Relaxed structures from a DFT study of an adlayer of atomic Si on Pt(111)

They can include metastable forms and reference structures, such as a clean host or a free molecule. Learned potentials proposed many of the starting structures, and made any amorphous part.

A slab (Pt76Si23), relaxed in rev-vdW-DF2 with the first 38 atoms held:
99
Lattice="12.1874 0 0 -6.0937 10.5546 0 0 0 22.5" pbc="T T F"
Pt 0 0 6
Pt 4.811 0.555 6
Pt 9.622 1.111 6
Pt 2.245 1.667 6
Pt 7.056 2.222 6
Pt -0.321 2.777 6
Pt 4.49 3.333 6
Pt 9.301 3.889 6
Pt 1.924 4.444 6
Pt 6.735 5 6
Pt -0.641 5.555 6
Pt 4.169 6.111 6
Pt -3.207 6.666 6
Pt 1.604 7.222 6
Pt 6.414 7.777 6
Pt -0.962 8.333 6
Pt 3.849 8.888 6
Pt -3.528 9.444 6
Pt 1.283 9.999 6
Pt 3.207 0.37 8.283
Pt 8.018 0.926 8.283
Pt 0.641 1.481 8.283
Pt 5.452 2.037 8.283
Pt 10.263 2.592 8.283
Pt 2.886 3.148 8.283
Pt 7.697 3.703 8.283
Pt 0.321 4.259 8.283
Pt 5.132 4.814 8.283
Pt -2.245 5.37 8.283
Pt 2.566 5.925 8.283
Pt 7.377 6.481 8.283
Pt 0 7.036 8.283
Pt 4.811 7.592 8.283
Pt -2.566 8.147 8.283
Pt 2.245 8.703 8.283
Pt -5.132 9.258 8.283
Pt -0.321 9.814 8.283
Pt 4.49 10.369 8.283
Pt 3.216 7.389 10.549
Pt -1.931 9.631 10.549
Pt 1.607 0.175 10.583
Pt 6.429 0.724 10.578
Pt 11.243 1.281 10.576
Pt 3.863 1.848 10.596
Pt 8.678 2.404 10.567
Pt 1.302 2.954 10.583
Pt 6.099 3.507 10.572
Pt -1.284 4.063 10.555
Pt 3.528 4.6 10.609
Pt 8.352 5.175 10.617
Pt 0.984 5.728 10.554
Pt 5.786 6.279 10.569
Pt -1.629 6.839 10.553
Pt -4.172 7.943 10.607
Pt 0.649 8.522 10.553
Pt 5.475 9.062 10.576
Pt 2.884 10.177 10.57
Pt -0.646 5.54 12.837
Pt 9.675 1.106 12.92
Pt 7.138 2.172 12.899
Pt -0.288 2.786 12.916
Pt 6.765 4.981 12.946
Pt 4.166 6.069 12.929
Pt 1.606 7.216 12.903
Pt -0.947 8.326 12.852
Pt 3.861 8.872 12.875
Pt -3.517 9.425 12.934
Pt 4.881 0.538 12.96
Pt 2.273 1.648 12.961
Pt 4.504 3.274 13.033
Pt 6.375 7.737 13.002
Pt -6.055 10.522 13.035
Pt 9.338 3.852 13.053
Pt 1.933 4.468 13.086
Pt -3.157 6.663 13.104
Pt 1.303 9.959 13.077
Si 11.125 1.543 14.841
Si 6.267 3.449 14.81
Si -0.139 6.942 14.753
Si 1.351 2.803 14.868
Si -0.623 4.363 14.887
Si 2.968 7.095 14.889
Si -4.379 8.169 14.867
Si -1.901 9.221 14.863
Si 3.146 10.204 14.853
Si 2.414 0.291 14.985
Si 4.077 4.727 14.973
Si 8.255 5.236 14.953
Si 4.959 8.43 15.018
Si 4.138 1.978 15.117
Si 6.038 6.19 15.13
Si 5.937 0.266 15.186
Si 7.887 1.652 15.16
Si 1.223 8.799 15.326
Si 9.543 3.336 15.536
Si 1.595 5.201 15.575
Si -5.869 10.279 15.59
Si -2.402 6.958 15.665
Si 2.878 3.477 16.729

A slab (Pt76Si23), relaxed in rev-vdW-DF2 with the first 38 atoms held:
99
Lattice="12.1874 0 0 -6.0937 10.5546 0 0 0 22.5" pbc="T T F"
Pt 0 0 6
Pt 4.811 0.555 6
Pt 9.622 1.111 6
Pt 2.245 1.667 6
Pt 7.056 2.222 6
Pt -0.321 2.777 6
Pt 4.49 3.333 6
Pt 9.301 3.889 6
Pt 1.924 4.444 6
Pt 6.735 5 6
Pt -0.641 5.555 6
Pt 4.169 6.111 6
Pt -3.207 6.666 6
Pt 1.604 7.222 6
Pt 6.414 7.777 6
Pt -0.962 8.333 6
Pt 3.849 8.888 6
Pt -3.528 9.444 6
Pt 1.283 9.999 6
Pt 3.207 0.37 8.283
Pt 8.018 0.926 8.283
Pt 0.641 1.481 8.283
Pt 5.452 2.037 8.283
Pt 10.263 2.592 8.283
Pt 2.886 3.148 8.283
Pt 7.697 3.703 8.283
Pt 0.321 4.259 8.283
Pt 5.132 4.814 8.283
Pt -2.245 5.37 8.283
Pt 2.566 5.925 8.283
Pt 7.377 6.481 8.283
Pt 0 7.036 8.283
Pt 4.811 7.592 8.283
Pt -2.566 8.147 8.283
Pt 2.245 8.703 8.283
Pt -5.132 9.258 8.283
Pt -0.321 9.814 8.283
Pt 4.49 10.369 8.283
Pt 3.85 1.846 10.55
Pt 6.116 3.518 10.549
Pt 5.451 9.074 10.549
Pt -1.908 9.618 10.55
Pt 1.599 0.197 10.56
Pt 6.434 0.71 10.569
Pt 11.228 1.301 10.586
Pt 8.674 2.398 10.574
Pt 1.286 2.969 10.595
Pt -1.288 4.067 10.583
Pt 3.515 4.64 10.575
Pt 8.349 5.18 10.602
Pt 0.96 5.734 10.575
Pt 5.778 6.273 10.58
Pt -1.616 6.841 10.593
Pt 3.207 7.397 10.585
Pt -4.154 7.941 10.561
Pt 0.641 8.508 10.604
Pt 2.885 10.178 10.583
Pt 4.516 3.301 12.835
Pt 6.474 7.792 12.846
Pt -3.491 9.439 12.841
Pt 4.837 0.547 12.928
Pt 7.073 2.157 12.887
Pt -0.621 5.55 12.921
Pt 3.863 8.837 12.923
Pt 0.015 0.041 12.977
Pt 9.639 1.104 12.991
Pt 2.314 1.696 12.989
Pt -0.268 2.793 12.991
Pt 9.282 3.857 12.999
Pt 1.95 4.44 13.039
Pt 6.754 4.989 13.011
Pt 4.242 6.087 13.027
Pt 1.6 7.197 12.967
Pt -0.956 8.349 12.975
Pt -3.141 6.644 13.12
Pt 1.289 9.942 13.087
Si 1.693 0.026 14.713
Si 5.542 8.939 14.736
Si 5.98 3.293 14.75
Si -1.384 4.264 14.813
Si 7.242 6.785 14.85
Si 3.678 4.344 14.882
Si -0.335 7.028 14.91
Si 3.027 7.468 14.886
Si -2.323 8.948 14.886
Si 3.258 10.104 14.933
Si 7.011 0.912 15.013
Si 11.292 1.268 15.029
Si 8.065 4.446 15.112
Si 9.062 2.236 15.165
Si 1.477 5.49 15.213
Si 4.686 0.542 15.337
Si 2.897 2.112 15.337
Si 0.675 3.136 15.271
Si 1.107 8.99 15.377
Si 4.964 6.253 15.476
Si -2.524 6.257 15.668
Si -3.801 8.047 16.568
Si -5.6 9.894 16.673

A slab (Pt76Si23), relaxed in rev-vdW-DF2 with the first 38 atoms held:
99
Lattice="12.1874 0 0 -6.0937 10.5546 0 0 0 22.5" pbc="T T F"
Pt 0 0 6
Pt 4.811 0.555 6
Pt 9.622 1.111 6
Pt 2.245 1.667 6
Pt 7.056 2.222 6
Pt -0.321 2.777 6
Pt 4.49 3.333 6
Pt 9.301 3.889 6
Pt 1.924 4.444 6
Pt 6.735 5 6
Pt -0.641 5.555 6
Pt 4.169 6.111 6
Pt -3.207 6.666 6
Pt 1.604 7.222 6
Pt 6.414 7.777 6
Pt -0.962 8.333 6
Pt 3.849 8.888 6
Pt -3.528 9.444 6
Pt 1.283 9.999 6
Pt 3.207 0.37 8.283
Pt 8.018 0.926 8.283
Pt 0.641 1.481 8.283
Pt 5.452 2.037 8.283
Pt 10.263 2.592 8.283
Pt 2.886 3.148 8.283
Pt 7.697 3.703 8.283
Pt 0.321 4.259 8.283
Pt 5.132 4.814 8.283
Pt -2.245 5.37 8.283
Pt 2.566 5.925 8.283
Pt 7.377 6.481 8.283
Pt 0 7.036 8.283
Pt 4.811 7.592 8.283
Pt -2.566 8.147 8.283
Pt 2.245 8.703 8.283
Pt -5.132 9.258 8.283
Pt -0.321 9.814 8.283
Pt 4.49 10.369 8.283
Pt 0.965 5.75 10.549
Pt 5.466 9.075 10.549
Pt 1.602 0.171 10.583
Pt 6.404 0.738 10.585
Pt 11.207 1.297 10.594
Pt 3.842 1.833 10.552
Pt 8.662 2.399 10.623
Pt 1.264 2.961 10.562
Pt 6.11 3.512 10.565
Pt -1.293 4.056 10.576
Pt 3.525 4.633 10.557
Pt 8.348 5.176 10.571
Pt 5.772 6.297 10.59
Pt -1.608 6.872 10.567
Pt 3.216 7.394 10.555
Pt -4.173 7.961 10.599
Pt 0.621 8.533 10.575
Pt -1.938 9.62 10.633
Pt 2.878 10.202 10.576
Pt 3.867 8.892 12.836
Pt 12.149 0.014 12.934
Pt 2.208 1.669 12.913
Pt 4.456 3.307 12.854
Pt 1.887 4.457 12.938
Pt 6.766 5.002 12.922
Pt -0.624 5.572 12.858
Pt -3.185 6.667 12.943
Pt 1.58 7.247 12.908
Pt 1.237 9.994 12.946
Pt 4.729 0.594 12.996
Pt 6.994 2.242 12.996
Pt -0.329 2.82 12.996
Pt 9.263 3.883 13.016
Pt 4.096 6.055 13.02
Pt 6.428 7.743 12.991
Pt 9.593 1.107 13.085
Pt -1.003 8.315 13.095
Pt -3.558 9.485 13.061
Si 5.321 4.529 14.733
Si 2.427 8.613 14.712
Si 0.77 1.392 14.845
Si 2.873 3.199 14.798
Si -1.965 5.519 14.795
Si 4.723 7.584 14.804
Si -0.303 9.926 14.824
Si 7.961 0.736 14.89
Si 0.869 6.036 14.86
Si 10.297 2.663 14.984
Si 7.304 6.347 14.957
Si -3.025 7.961 15.01
Si 6.48 9.248 14.95
Si 10.654 0.248 15.178
Si 4.349 1.311 15.302
Si 0.265 3.743 15.274
Si 8.36 4.085 15.346
Si 6.491 2.531 15.402
Si 3.181 5.59 15.408
Si -3.578 10.234 15.439
Si -0.723 7.701 15.598
Si 5.337 6.092 16.626
Si 2.81 9.959 16.661

A slab (Pt76Si23), relaxed in rev-vdW-DF2 with the first 38 atoms held:
99
Lattice="12.1874 0 0 -6.0937 10.5546 0 0 0 22.5" pbc="T T F"
Pt 0 0 6
Pt 4.811 0.555 6
Pt 9.622 1.111 6
Pt 2.245 1.667 6
Pt 7.056 2.222 6
Pt -0.321 2.777 6
Pt 4.49 3.333 6
Pt 9.301 3.889 6
Pt 1.924 4.444 6
Pt 6.735 5 6
Pt -0.641 5.555 6
Pt 4.169 6.111 6
Pt -3.207 6.666 6
Pt 1.604 7.222 6
Pt 6.414 7.777 6
Pt -0.962 8.333 6
Pt 3.849 8.888 6
Pt -3.528 9.444 6
Pt 1.283 9.999 6
Pt 3.207 0.37 8.283
Pt 8.018 0.926 8.283
Pt 0.641 1.481 8.283
Pt 5.452 2.037 8.283
Pt 10.263 2.592 8.283
Pt 2.886 3.148 8.283
Pt 7.697 3.703 8.283
Pt 0.321 4.259 8.283
Pt 5.132 4.814 8.283
Pt -2.245 5.37 8.283
Pt 2.566 5.925 8.283
Pt 7.377 6.481 8.283
Pt 0 7.036 8.283
Pt 4.811 7.592 8.283
Pt -2.566 8.147 8.283
Pt 2.245 8.703 8.283
Pt -5.132 9.258 8.283
Pt -0.321 9.814 8.283
Pt 4.49 10.369 8.283
Pt 8.338 5.19 10.537
Pt 1.611 0.197 10.562
Pt 6.423 0.733 10.572
Pt 11.222 1.294 10.591
Pt 3.86 1.861 10.564
Pt 8.654 2.388 10.556
Pt 1.284 2.97 10.594
Pt 6.099 3.523 10.562
Pt -1.258 4.061 10.568
Pt 3.51 4.629 10.588
Pt 0.977 5.728 10.644
Pt 5.765 6.301 10.569
Pt -1.578 6.851 10.55
Pt 3.185 7.401 10.612
Pt -4.167 7.991 10.551
Pt 0.661 8.498 10.586
Pt 5.431 9.068 10.581
Pt -1.911 9.637 10.575
Pt 2.893 10.166 10.597
Pt 9.318 3.887 12.837
Pt 2.25 1.687 12.915
Pt 4.528 3.374 12.919
Pt 4.172 6.133 12.921
Pt -3.19 6.679 12.86
Pt 6.427 7.789 12.936
Pt -0.952 8.322 12.921
Pt 1.293 10.006 12.94
Pt -6.075 10.552 12.909
Pt 4.816 0.591 12.955
Pt 9.667 1.102 12.976
Pt 7.073 2.238 12.958
Pt -0.324 2.769 13.049
Pt 6.724 5.04 12.952
Pt -0.65 5.55 12.988
Pt -3.472 9.431 12.967
Pt 1.911 4.436 13.123
Pt 1.582 7.182 13.141
Pt 3.923 8.864 13.055
Si 7.507 6.501 14.742
Si 7.861 3.794 14.759
Si -1.528 4.105 14.825
Si 2.256 8.906 14.81
Si -5.232 9.252 14.83
Si -0.42 9.703 14.818
Si 3.254 0.705 14.927
Si 8.039 0.97 14.856
Si 0.738 1.269 14.942
Si 3.163 3.14 14.898
Si -1.785 6.759 14.852
Si 5.673 1.632 15.103
Si 5.465 4.148 15.078
Si 10.548 1.257 15.184
Si 2.091 5.765 15.153
Si 0.779 3.704 15.348
Si 4.389 6.274 15.301
Si 4.717 8.652 15.366
Si -2.936 8.919 15.382
Si 0.442 7.435 15.458
Si 9.046 5.375 16.452
Si 9.228 2.849 16.572
Si 3.248 10.198 16.677

A slab (Pt76Si23), relaxed in rev-vdW-DF2 with the first 38 atoms held:
99
Lattice="12.1874 0 0 -6.0937 10.5546 0 0 0 22.5" pbc="T T F"
Pt 0 0 6
Pt 4.811 0.555 6
Pt 9.622 1.111 6
Pt 2.245 1.667 6
Pt 7.056 2.222 6
Pt -0.321 2.777 6
Pt 4.49 3.333 6
Pt 9.301 3.889 6
Pt 1.924 4.444 6
Pt 6.735 5 6
Pt -0.641 5.555 6
Pt 4.169 6.111 6
Pt -3.207 6.666 6
Pt 1.604 7.222 6
Pt 6.414 7.777 6
Pt -0.962 8.333 6
Pt 3.849 8.888 6
Pt -3.528 9.444 6
Pt 1.283 9.999 6
Pt 3.207 0.37 8.283
Pt 8.018 0.926 8.283
Pt 0.641 1.481 8.283
Pt 5.452 2.037 8.283
Pt 10.263 2.592 8.283
Pt 2.886 3.148 8.283
Pt 7.697 3.703 8.283
Pt 0.321 4.259 8.283
Pt 5.132 4.814 8.283
Pt -2.245 5.37 8.283
Pt 2.566 5.925 8.283
Pt 7.377 6.481 8.283
Pt 0 7.036 8.283
Pt 4.811 7.592 8.283
Pt -2.566 8.147 8.283
Pt 2.245 8.703 8.283
Pt -5.132 9.258 8.283
Pt -0.321 9.814 8.283
Pt 4.49 10.369 8.283
Pt 8.323 5.183 10.529
Pt 0.96 5.731 10.55
Pt 1.599 0.17 10.627
Pt 6.422 0.749 10.567
Pt 11.225 1.28 10.574
Pt 3.836 1.854 10.588
Pt 8.642 2.401 10.575
Pt 1.28 2.924 10.561
Pt -1.279 4.069 10.564
Pt 3.546 4.6 10.574
Pt 5.764 6.289 10.564
Pt -1.595 6.85 10.569
Pt 3.213 7.406 10.57
Pt -4.179 7.973 10.578
Pt 0.651 8.524 10.557
Pt 5.449 9.071 10.586
Pt -1.944 9.617 10.562
Pt 2.89 10.189 10.585
Pt 6.083 3.486 10.652
Pt 4.837 0.548 12.833
Pt 1.873 4.421 12.838
Pt -0.385 2.757 12.942
Pt 9.29 3.91 12.857
Pt 6.737 4.992 12.925
Pt 4.208 6.06 12.923
Pt -3.176 6.665 12.869
Pt 1.622 7.184 12.921
Pt -0.954 8.31 12.932
Pt 9.586 1.104 12.963
Pt 2.179 1.678 13.034
Pt -0.666 5.562 12.997
Pt 6.396 7.761 12.957
Pt 3.862 8.877 12.996
Pt 1.297 9.968 12.951
Pt 6.054 10.521 13.014
Pt 7.058 2.191 13.143
Pt -3.489 9.445 13.065
Pt 4.559 3.305 13.157
Si 3.267 4.687 14.7
Si 3.821 1.509 14.759
Si 0.519 4.003 14.796
Si 3.231 7.286 14.779
Si -4.093 7.728 14.773
Si -0.477 9.883 14.796
Si 8.793 2.684 14.874
Si 8.92 5.246 14.866
Si 0.283 7.513 14.875
Si 2.784 10.085 14.887
Si 1.42 0.28 14.959
Si 10.973 1.746 14.957
Si 6.584 5.162 15.286
Si 5.682 7.409 15.251
Si 5.252 9.889 15.265
Si 6.951 1.25 15.46
Si -0.995 5.632 15.497
Si -2.771 9.541 15.571
Si 5.392 3.138 15.651
Si 1.742 2.403 16.018
Si 2.111 5.769 16.511
Si 1.89 8.245 16.572
Si 3.458 3.749 17.025

A slab (Pt76Si23), relaxed in rev-vdW-DF2 with the first 38 atoms held:
99
Lattice="12.1874 0 0 -6.0937 10.5546 0 0 0 22.5" pbc="T T F"
Pt 0 0 6
Pt 4.811 0.555 6
Pt 9.622 1.111 6
Pt 2.245 1.667 6
Pt 7.056 2.222 6
Pt -0.321 2.777 6
Pt 4.49 3.333 6
Pt 9.301 3.889 6
Pt 1.924 4.444 6
Pt 6.735 5 6
Pt -0.641 5.555 6
Pt 4.169 6.111 6
Pt -3.207 6.666 6
Pt 1.604 7.222 6
Pt 6.414 7.777 6
Pt -0.962 8.333 6
Pt 3.849 8.888 6
Pt -3.528 9.444 6
Pt 1.283 9.999 6
Pt 3.207 0.37 8.283
Pt 8.018 0.926 8.283
Pt 0.641 1.481 8.283
Pt 5.452 2.037 8.283
Pt 10.263 2.592 8.283
Pt 2.886 3.148 8.283
Pt 7.697 3.703 8.283
Pt 0.321 4.259 8.283
Pt 5.132 4.814 8.283
Pt -2.245 5.37 8.283
Pt 2.566 5.925 8.283
Pt 7.377 6.481 8.283
Pt 0 7.036 8.283
Pt 4.811 7.592 8.283
Pt -2.566 8.147 8.283
Pt 2.245 8.703 8.283
Pt -5.132 9.258 8.283
Pt -0.321 9.814 8.283
Pt 4.49 10.369 8.283
Pt 0.964 5.718 10.537
Pt 0.642 8.51 10.55
Pt -1.924 9.616 10.545
Pt 1.598 0.188 10.591
Pt 6.417 0.753 10.552
Pt 11.232 1.276 10.619
Pt 3.837 1.869 10.578
Pt 8.658 2.401 10.576
Pt 1.267 2.929 10.592
Pt 6.087 3.521 10.631
Pt -1.286 4.038 10.575
Pt 3.555 4.619 10.599
Pt 8.327 5.174 10.584
Pt 5.779 6.274 10.617
Pt -1.601 6.85 10.555
Pt 3.233 7.378 10.568
Pt -4.181 7.947 10.559
Pt 5.466 9.06 10.584
Pt 2.906 10.169 10.557
Pt 4.818 0.56 12.85
Pt 9.602 1.059 12.949
Pt 9.26 3.877 12.933
Pt 1.919 4.427 12.868
Pt -0.627 5.556 12.875
Pt -3.194 6.661 12.927
Pt 1.629 7.212 12.875
Pt 3.881 8.861 12.946
Pt -3.465 9.434 12.883
Pt 1.319 9.999 12.883
Pt 2.226 1.638 13.043
Pt 7.03 2.167 12.995
Pt 6.446 7.709 12.969
Pt -0.885 8.318 12.991
Pt 6.052 10.545 13.033
Pt -0.346 2.812 13.091
Pt 4.477 3.273 13.092
Pt 6.72 4.939 13.084
Pt 4.12 6.084 13.068
Si -4.943 9.158 14.719
Si 3.381 0.438 14.849
Si 10.052 2.544 14.825
Si -2.121 5.389 14.756
Si 0.966 5.741 14.768
Si -2.487 7.968 14.832
Si 2.19 8.603 14.788
Si -0.212 10.098 14.755
Si 2.493 3.331 14.897
Si 4.881 7.863 14.923
Si 0.684 1.555 14.966
Si 7.891 3.862 14.98
Si 5.083 4.818 15.005
Si 6.947 6.424 15.054
Si 8.986 0.321 15.197
Si 6.969 1.672 15.372
Si -0.155 7.781 15.429
Si 5.222 10.313 15.415
Si 4.682 2.492 15.466
Si -0.208 3.78 15.532
Si 3.211 6.223 15.475
Si -3.439 9.384 16.547
Si 8.557 5.604 16.627

A slab (Pt76Si23), relaxed in rev-vdW-DF2 with the first 38 atoms held:
99
Lattice="12.1874 0 0 -6.0937 10.5546 0 0 0 22.5" pbc="T T F"
Pt 0 0 6
Pt 4.811 0.555 6
Pt 9.622 1.111 6
Pt 2.245 1.667 6
Pt 7.056 2.222 6
Pt -0.321 2.777 6
Pt 4.49 3.333 6
Pt 9.301 3.889 6
Pt 1.924 4.444 6
Pt 6.735 5 6
Pt -0.641 5.555 6
Pt 4.169 6.111 6
Pt -3.207 6.666 6
Pt 1.604 7.222 6
Pt 6.414 7.777 6
Pt -0.962 8.333 6
Pt 3.849 8.888 6
Pt -3.528 9.444 6
Pt 1.283 9.999 6
Pt 3.207 0.37 8.283
Pt 8.018 0.926 8.283
Pt 0.641 1.481 8.283
Pt 5.452 2.037 8.283
Pt 10.263 2.592 8.283
Pt 2.886 3.148 8.283
Pt 7.697 3.703 8.283
Pt 0.321 4.259 8.283
Pt 5.132 4.814 8.283
Pt -2.245 5.37 8.283
Pt 2.566 5.925 8.283
Pt 7.377 6.481 8.283
Pt 0 7.036 8.283
Pt 4.811 7.592 8.283
Pt -2.566 8.147 8.283
Pt 2.245 8.703 8.283
Pt -5.132 9.258 8.283
Pt -0.321 9.814 8.283
Pt 4.49 10.369 8.283
Pt -1.906 9.629 10.543
Pt 2.872 10.186 10.549
Pt 1.597 0.178 10.574
Pt 6.42 0.746 10.64
Pt 11.239 1.287 10.568
Pt 3.856 1.837 10.576
Pt 8.643 2.418 10.562
Pt 1.288 2.97 10.589
Pt 6.081 3.497 10.586
Pt -1.276 4.069 10.575
Pt 3.511 4.618 10.59
Pt 8.329 5.178 10.569
Pt 0.961 5.735 10.597
Pt 5.757 6.29 10.565
Pt -1.613 6.828 10.58
Pt 3.196 7.391 10.56
Pt -4.185 7.941 10.558
Pt 0.65 8.52 10.559
Pt 5.466 9.074 10.584
Pt 9.592 1.146 12.847
Pt -3.501 9.401 12.836
Pt 2.26 1.627 12.922
Pt 9.294 3.906 12.941
Pt 6.714 4.983 12.903
Pt -0.907 8.341 12.85
Pt 3.854 8.875 12.851
Pt 4.805 0.541 13.038
Pt -0.32 2.753 12.962
Pt 4.442 3.278 12.962
Pt -0.636 5.534 12.981
Pt 4.164 6.067 12.959
Pt -3.202 6.674 13.009
Pt 1.625 7.213 12.992
Pt 6.438 7.784 13.008
Pt 1.308 9.96 13.03
Pt 12.157 0.03 13.099
Pt 7.06 2.217 13.086
Pt 1.902 4.443 13.067
Si 1.893 0.035 14.752
Si 8.283 5.127 14.817
Si -0.156 7.125 14.844
Si -2.202 8.624 14.815
Si 3.283 10.346 14.798
Si 6.481 0.549 14.949
Si 10.071 2.408 14.868
Si 1.236 2.681 14.893
Si 5.912 3.73 14.878
Si 3.261 7.573 14.898
Si 5.341 8.894 14.894
Si 5.722 6.178 14.95
Si -1.437 4.651 15.077
Si 3.293 5.196 15.123
Si 3.66 2.801 15.247
Si 7.751 7.601 15.161
Si 0.922 5.028 15.362
Si 1.327 8.951 15.408
Si 4.208 0.431 15.476
Si -0.349 0.902 15.512
Si 7.766 2.437 15.55
Si -2.334 6.579 16.34
Si -5.299 9.5 16.66

A slab (Pt76Si24), relaxed in rev-vdW-DF2 with the first 38 atoms held:
100
Lattice="12.1874 0 0 -6.0937 10.5546 0 0 0 22.5" pbc="T T F"
Pt 0 0 6
Pt 4.811 0.555 6
Pt 9.622 1.111 6
Pt 2.245 1.667 6
Pt 7.056 2.222 6
Pt -0.321 2.777 6
Pt 4.49 3.333 6
Pt 9.301 3.889 6
Pt 1.924 4.444 6
Pt 6.735 5 6
Pt -0.641 5.555 6
Pt 4.169 6.111 6
Pt -3.207 6.666 6
Pt 1.604 7.222 6
Pt 6.414 7.777 6
Pt -0.962 8.333 6
Pt 3.849 8.888 6
Pt -3.528 9.444 6
Pt 1.283 9.999 6
Pt 3.207 0.37 8.283
Pt 8.018 0.926 8.283
Pt 0.641 1.481 8.283
Pt 5.452 2.037 8.283
Pt 10.263 2.592 8.283
Pt 2.886 3.148 8.283
Pt 7.697 3.703 8.283
Pt 0.321 4.259 8.283
Pt 5.132 4.814 8.283
Pt -2.245 5.37 8.283
Pt 2.566 5.925 8.283
Pt 7.377 6.481 8.283
Pt 0 7.036 8.283
Pt 4.811 7.592 8.283
Pt -2.566 8.147 8.283
Pt 2.245 8.703 8.283
Pt -5.132 9.258 8.283
Pt -0.321 9.814 8.283
Pt 4.49 10.369 8.283
Pt 1.593 0.176 10.543
Pt 6.429 0.741 10.539
Pt -1.897 9.606 10.549
Pt 11.224 1.292 10.582
Pt 3.85 1.852 10.571
Pt 8.675 2.393 10.566
Pt 1.286 2.955 10.571
Pt 6.094 3.503 10.567
Pt -1.256 4.075 10.58
Pt 3.534 4.614 10.572
Pt 8.369 5.189 10.554
Pt 0.959 5.734 10.619
Pt 5.769 6.29 10.569
Pt 3.187 7.378 10.611
Pt -4.158 7.935 10.576
Pt 0.646 8.482 10.587
Pt 5.438 9.056 10.57
Pt 2.899 10.175 10.572
Pt -1.602 6.84 10.652
Pt 6.782 4.992 12.846
Pt -3.503 9.46 12.828
Pt 4.847 0.566 12.879
Pt 2.251 1.661 12.94
Pt 9.326 3.869 12.881
Pt 1.99 4.397 12.936
Pt 6.378 7.763 12.928
Pt 1.286 9.999 12.864
Pt 9.648 1.111 13.013
Pt 7.095 2.181 12.972
Pt -0.292 2.776 12.983
Pt 4.538 3.328 13.032
Pt 4.217 6.071 12.99
Pt -0.91 8.334 13.042
Pt 3.824 8.845 12.969
Pt 6.079 10.531 12.952
Pt -0.653 5.546 13.068
Pt -3.231 6.711 13.149
Pt 1.633 7.175 13.103
Si 1.662 0.054 14.746
Si 3.837 1.632 14.797
Si 6.114 3.75 14.782
Si 8.427 4.978 14.813
Si 1.09 5.539 14.898
Si -2.596 8.62 14.868
Si 5.36 8.936 14.886
Si -0.302 10.174 14.881
Si 2.606 10.374 14.853
Si 9.376 2.6 15.033
Si 7.302 7.29 15.035
Si 11.106 0.786 15.117
Si 0.907 2.344 15.127
Si -0.872 4.045 15.095
Si 2.863 7.989 15.069
Si 2.951 3.883 15.16
Si -1.645 6.419 15.232
Si 0.408 7.893 15.239
Si 4.499 5.704 15.302
Si 7.137 1.688 15.44
Si -2.166 10.445 16.539
Si 6.728 5.437 16.569
Si -4.443 9.116 16.625
Si 4.468 7.591 16.787

A slab (Pt76Si24), relaxed in rev-vdW-DF2 with the first 38 atoms held:
100
Lattice="12.1874 0 0 -6.0937 10.5546 0 0 0 22.5" pbc="T T F"
Pt 0 0 6
Pt 4.811 0.555 6
Pt 9.622 1.111 6
Pt 2.245 1.667 6
Pt 7.056 2.222 6
Pt -0.321 2.777 6
Pt 4.49 3.333 6
Pt 9.301 3.889 6
Pt 1.924 4.444 6
Pt 6.735 5 6
Pt -0.641 5.555 6
Pt 4.169 6.111 6
Pt -3.207 6.666 6
Pt 1.604 7.222 6
Pt 6.414 7.777 6
Pt -0.962 8.333 6
Pt 3.849 8.888 6
Pt -3.528 9.444 6
Pt 1.283 9.999 6
Pt 3.207 0.37 8.283
Pt 8.018 0.926 8.283
Pt 0.641 1.481 8.283
Pt 5.452 2.037 8.283
Pt 10.263 2.592 8.283
Pt 2.886 3.148 8.283
Pt 7.697 3.703 8.283
Pt 0.321 4.259 8.283
Pt 5.132 4.814 8.283
Pt -2.245 5.37 8.283
Pt 2.566 5.925 8.283
Pt 7.377 6.481 8.283
Pt 0 7.036 8.283
Pt 4.811 7.592 8.283
Pt -2.566 8.147 8.283
Pt 2.245 8.703 8.283
Pt -5.132 9.258 8.283
Pt -0.321 9.814 8.283
Pt 4.49 10.369 8.283
Pt 6.071 3.507 10.524
Pt 5.763 6.294 10.535
Pt 3.212 7.416 10.546
Pt 1.581 0.195 10.595
Pt 6.399 0.75 10.601
Pt 11.227 1.304 10.597
Pt 3.823 1.815 10.598
Pt 8.656 2.437 10.584
Pt 1.274 2.934 10.575
Pt -1.284 4.082 10.624
Pt 3.521 4.623 10.555
Pt 8.379 5.19 10.579
Pt 0.945 5.745 10.557
Pt -1.584 6.853 10.633
Pt -4.139 7.94 10.552
Pt 0.628 8.561 10.589
Pt 5.454 9.1 10.56
Pt -1.914 9.629 10.595
Pt 2.866 10.216 10.571
Pt 1.899 4.424 12.847
Pt 6.731 4.988 12.802
Pt 1.625 7.303 12.837
Pt 6.413 7.773 12.844
Pt -3.575 9.44 12.842
Pt 9.618 1.177 12.924
Pt 7.027 2.221 12.92
Pt 4.462 3.289 12.897
Pt 3.854 8.964 12.879
Pt -0.304 2.74 12.992
Pt 4.139 6.13 12.998
Pt 4.745 0.541 13.099
Pt 2.225 1.691 13.135
Pt 9.3 3.955 13.066
Pt -0.622 5.637 13.058
Pt -3.229 6.711 13.082
Pt -1.033 8.393 13.056
Pt 1.274 10.019 13.062
Pt 6.074 10.54 13.105
Si 5.914 6.268 14.607
Si 0.382 4.2 14.747
Si 3.472 4.563 14.659
Si 0.259 7.142 14.742
Si 3.165 7.541 14.709
Si 5.557 2.081 14.829
Si 7.545 3.786 14.765
Si -5.069 8.937 14.83
Si 8.708 0.263 14.933
Si -2.942 10.448 14.875
Si 10.022 2.604 15.008
Si -1.966 5.109 15.035
Si -0.144 1.321 15.098
Si 4.692 9.58 15.167
Si 0.103 10.345 15.152
Si -3.413 6.963 15.488
Si -1.547 8.597 15.488
Si 2.096 1.801 15.647
Si 4.897 3.733 16.387
Si 1.88 4.913 16.418
Si 8.12 2.074 16.477
Si 6.839 5.289 16.559
Si 1.721 7.293 16.654
Si 2.862 3.024 17.55
